Relaxed crystal structures

HfTe2 (P-3c1), relaxed in optB86b-vdW:
{"group": "P-3c1", "cell": {"a": 10.386, "c": 14.26}, "sites": [["Hf", "2b", 0, 0, 0], ["Hf", "12g", 0.1421, 0.4296, -0.0009], ["Te", "4d", "1/3", "2/3", 0.1254], ["Te", "12g", 0.1894, 0.2398, 0.1239], ["Te", "12g", 0.4759, 0.0958, 0.1259]]}

Hf3Te2 (P4/mnc), relaxed in optB86b-vdW:
{"group": "P4/mnc", "cell": {"a": 8.221, "c": 19.202}, "sites": [["Hf", "2a", 0, 0, 0], ["Hf", "8h", 0.4011, 0.1977, 0], ["Hf", "4e", 0, 0, 0.413], ["Hf", "16i", 0.1002, 0.2987, 0.0884], ["Te", "4e", 0, 0, 0.1605], ["Te", "16i", 0.4016, 0.2004, 0.158]]}

HfTe2 (P63mc), relaxed in optB86b-vdW:
{"group": "P6_3mc", "cell": {"a": 3.927, "c": 13.663}, "sites": [["Hf", "2b", "1/3", "2/3", 0], ["Te", "2a", 0, 0, 0.3691], ["Te", "2b", "1/3", "2/3", 0.63]]}

HfTe2 (Fd-3m), relaxed in optB86b-vdW:
{"group": "Fd-3m", "origin": 2, "cell": {"a": 11.356}, "sites": [["Hf", "16d", 0.5, 0.5, 0.5], ["Te", "32e", 0.2457, 0.2457, 0.2457]]}
